Relaxed structures from a DFT study of a kink in the step along [011] on the (100) surface of Cu (Fm-3m); unreconstructed, from the vicinal (29 -5 3) surface with kinks 10.1 Å apart and terraces 9.1 Å wide

They can include metastable forms, forms that only their symmetry keeps from distorting, and reference structures, such as a clean host or a free molecule. Many lattices were held, and may come from another functional.

A slab (102 Cu atoms), relaxed in PBEsol:
102
Lattice="10.4068 0 0 0.9182 9.054 0 0 0 24.2" pbc="T T F"
Cu 2.42 5.967 6.161
Cu 10.412 6.549 6.26
Cu 7.978 7.148 6.369
Cu 5.522 7.738 6.47
Cu 3.072 8.324 6.576
Cu 11.026 8.918 6.681
Cu 7.657 0.465 6.796
Cu 5.2 1.059 6.913
Cu 2.746 1.654 7.029
Cu 0.297 2.237 7.139
Cu 8.26 2.842 7.256
Cu 5.814 3.439 7.37
Cu 3.369 4.049 7.44
Cu 0.906 4.618 7.528
Cu 8.868 5.225 7.652
Cu 6.433 5.82 7.766
Cu 4.022 6.43 7.909
Cu 1.54 7.068 8.092
Cu 9.487 7.665 8.207
Cu 7.032 8.261 8.315
Cu 4.585 8.869 8.438
Cu 1.222 0.423 8.56
Cu 9.18 1.016 8.673
Cu 6.729 1.615 8.786
Cu 4.277 2.226 8.897
Cu 1.832 2.829 9.013
Cu 9.796 3.424 9.127
Cu 7.351 4.02 9.247
Cu 4.904 4.616 9.364
Cu 2.455 5.21 9.493
Cu 10.407 5.801 9.617
Cu 7.957 6.401 9.74
Cu 5.513 7.003 9.862
Cu 3.069 7.609 9.99
Cu 11.02 8.211 10.115
Cu 8.564 8.811 10.234
Cu 5.199 0.361 10.355
Cu 2.752 0.967 10.478
Cu 0.302 1.565 10.597
Cu 8.26 2.163 10.715
Cu 5.814 2.76 10.831
Cu 3.368 3.361 10.952
Cu 0.919 3.956 11.072
Cu 8.878 4.552 11.189
Cu 6.43 5.15 11.308
Cu 3.985 5.751 11.427
Cu 1.535 6.351 11.547
Cu 9.489 6.948 11.673
Cu 7.038 7.548 11.794
Cu 4.593 8.153 11.917
Cu 2.145 8.755 12.041
Cu 9.18 0.299 12.159
Cu 6.732 0.901 12.283
Cu 4.287 1.506 12.406
Cu 1.836 2.106 12.527
Cu 9.79 2.703 12.653
Cu 7.34 3.303 12.773
Cu 4.895 3.904 12.892
Cu 2.448 4.502 13.011
Cu 10.406 5.098 13.128
Cu 7.957 5.693 13.248
Cu 5.511 6.294 13.369
Cu 3.065 6.891 13.485
Cu 11.023 7.489 13.603
Cu 8.573 8.087 13.722
Cu 6.126 8.694 13.845
Cu 2.761 0.243 13.966
Cu 0.305 0.843 14.085
Cu 8.256 1.445 14.21
Cu 5.812 2.051 14.338
Cu 3.368 2.653 14.46
Cu 0.918 3.253 14.583
Cu 8.87 3.844 14.707
Cu 6.421 4.438 14.836
Cu 3.975 5.034 14.953
Cu 1.529 5.63 15.073
Cu 9.493 6.225 15.187
Cu 7.048 6.828 15.303
Cu 4.596 7.439 15.414
Cu 2.145 8.038 15.527
Cu 10.103 8.631 15.64
Cu 6.74 0.185 15.762
Cu 4.293 0.793 15.885
Cu 1.838 1.389 15.993
Cu 9.785 1.986 16.108
Cu 7.303 2.624 16.291
Cu 4.892 3.234 16.434
Cu 2.457 3.829 16.548
Cu 10.419 4.436 16.672
Cu 7.956 5.005 16.76
Cu 5.511 5.615 16.83
Cu 3.065 6.212 16.944
Cu 11.028 6.817 17.061
Cu 8.579 7.4 17.171
Cu 6.125 7.995 17.287
Cu 3.668 8.589 17.404
Cu 0.299 0.136 17.519
Cu 8.253 0.73 17.624
Cu 5.803 1.316 17.73
Cu 3.347 1.906 17.831
Cu 0.913 2.505 17.94
Cu 8.905 3.087 18.039

A slab (77 Cu atoms), relaxed in PBEsol:
77
Lattice="10.4068 0 0 0.9182 9.054 0 0 0 21.2" pbc="T T F"
Cu 2.119 4.421 6.158
Cu 10.106 5 6.262
Cu 7.67 5.6 6.373
Cu 5.213 6.185 6.473
Cu 2.767 6.773 6.575
Cu 10.722 7.368 6.683
Cu 8.27 7.967 6.804
Cu 5.815 8.561 6.921
Cu 2.446 0.103 7.033
Cu 10.407 0.686 7.142
Cu 7.963 1.288 7.262
Cu 5.519 1.885 7.38
Cu 3.072 2.501 7.443
Cu 0.609 3.069 7.526
Cu 8.566 3.674 7.652
Cu 6.132 4.269 7.768
Cu 3.718 4.877 7.911
Cu 1.238 5.514 8.095
Cu 9.183 6.112 8.211
Cu 6.726 6.709 8.32
Cu 4.277 7.314 8.439
Cu 1.836 7.922 8.56
Cu 9.795 8.514 8.675
Cu 6.427 0.059 8.794
Cu 3.975 0.672 8.904
Cu 1.531 1.277 9.02
Cu 9.494 1.874 9.132
Cu 7.048 2.473 9.255
Cu 4.601 3.066 9.376
Cu 2.151 3.657 9.508
Cu 10.103 4.251 9.63
Cu 7.65 4.854 9.754
Cu 5.207 5.452 9.875
Cu 2.765 6.054 10.002
Cu 10.716 6.656 10.126
Cu 8.259 7.255 10.246
Cu 5.81 7.854 10.362
Cu 3.365 8.456 10.484
Cu 0 0 10.6
Cu 7.96 0.598 10.716
Cu 5.515 1.2 10.838
Cu 3.066 1.799 10.954
Cu 0.609 2.398 11.074
Cu 8.56 3 11.198
Cu 6.118 3.602 11.325
Cu 3.675 4.2 11.446
Cu 1.222 4.803 11.57
Cu 9.174 5.397 11.692
Cu 6.724 5.988 11.824
Cu 4.277 6.581 11.945
Cu 1.831 7.18 12.068
Cu 9.794 7.777 12.18
Cu 7.35 8.382 12.296
Cu 4.898 8.995 12.406
Cu 1.53 0.54 12.525
Cu 9.489 1.132 12.64
Cu 7.048 1.74 12.761
Cu 4.599 2.346 12.88
Cu 2.142 2.942 12.989
Cu 10.087 3.54 13.105
Cu 7.607 4.177 13.289
Cu 5.193 4.785 13.432
Cu 2.759 5.38 13.548
Cu 10.716 5.985 13.674
Cu 8.253 6.553 13.757
Cu 5.806 7.169 13.82
Cu 3.362 7.766 13.938
Cu 0.919 8.368 14.058
Cu 8.879 8.951 14.167
Cu 5.51 0.493 14.279
Cu 3.055 1.087 14.396
Cu 0.603 1.686 14.517
Cu 8.559 2.282 14.625
Cu 6.112 2.869 14.727
Cu 3.655 3.454 14.827
Cu 1.219 4.054 14.938
Cu 9.206 4.633 15.042
